Relaxed structures: InAs0.8125P0.1875/In0.9375Ga0.0625P on InP(001)

Each layer is strained to the substrate's lattice, and an alloy is one quasirandom cell.

A superlattice of the two layers (As20GaIn47P28), relaxed in r2SCAN:
96
Lattice="8.3226 0 0 0 8.3226 0 0 0 36.1548" pbc="T T T"
In 4.156 0.004 0.762
In 0.006 4.168 0.785
In 4.156 4.158 0.762
In 0.006 8.316 0.785
As 2.089 4.172 2.349
As 6.234 4.171 2.339
As 2.089 8.312 2.349
As 6.234 8.313 2.339
In 2.078 2.081 3.896
In 6.245 2.081 3.891
In 2.119 6.242 3.938
In 6.204 6.242 3.93
As 4.163 2.081 5.454
As 8.321 2.081 5.471
P 4.164 6.242 5.452
As 8.321 6.242 5.469
In -0.001 4.163 7.043
In 4.162 4.203 6.973
In -0.001 8.321 7.043
In 4.162 8.281 6.973
As 2.106 4.166 8.578
As 6.216 4.166 8.58
As 2.106 8.318 8.578
As 6.216 8.318 8.58
In 2.13 2.081 10.146
In 6.193 2.081 10.147
In 2.125 6.242 10.153
In 6.197 6.242 10.154
As 0 2.081 11.673
P 4.161 2.081 11.674
As 0 6.242 11.668
P 4.161 6.242 11.673
In 4.162 -0.001 13.147
In 4.162 4.162 13.147
In -0.001 4.17 13.241
In -0.001 8.314 13.241
As 2.111 4.174 14.764
As 6.211 4.175 14.766
As 2.111 8.31 14.764
As 6.211 8.309 14.766
In 2.093 2.081 16.309
In 6.229 2.081 16.313
In 2.14 6.242 16.358
In 6.184 6.242 16.362
As 0.002 2.081 17.863
As 4.159 2.081 17.888
As 0.003 6.242 17.865
P 4.159 6.242 17.902
In 0.003 0 19.435
In 0.003 4.161 19.435
In 4.158 4.195 19.416
In 4.158 8.289 19.416
P 2.086 0.006 20.903
P 2.086 4.156 20.903
P 6.237 4.164 20.887
P 6.237 8.32 20.887
In 2.087 2.081 22.392
In 6.234 2.081 22.355
In 2.079 6.242 22.358
In 6.243 6.242 22.352
P 8.301 2.081 23.845
P 4.165 6.242 23.813
P 8.319 6.242 23.814
P 4.182 2.081 23.858
In 4.185 4.183 25.301
In 8.298 4.18 25.298
In 4.185 8.301 25.301
In 8.298 8.304 25.298
P 2.08 0 26.722
P 2.08 4.161 26.722
P 6.242 4.264 26.815
P 6.242 8.22 26.815
In 2.081 2.081 28.176
In 6.242 2.081 28.175
In 2.08 6.242 28.175
Ga 6.242 6.242 28.175
P 4.265 6.242 29.538
P 8.219 6.242 29.536
P 4.162 2.081 29.63
P 8.321 2.081 29.628
In 8.3 4.185 31.05
In 8.3 8.299 31.05
In 4.184 4.185 31.053
In 4.184 8.299 31.053
P 2.079 4.182 32.495
P 6.244 4.164 32.545
P 2.079 8.302 32.495
P 6.244 8.32 32.545
In 2.072 2.081 33.953
In 6.251 2.081 34.003
In 2.077 6.242 33.986
In 6.247 6.242 34.006
P 4.148 2.081 35.441
P 0.014 2.081 35.467
P 0.006 6.242 35.465
P 4.156 6.242 35.457
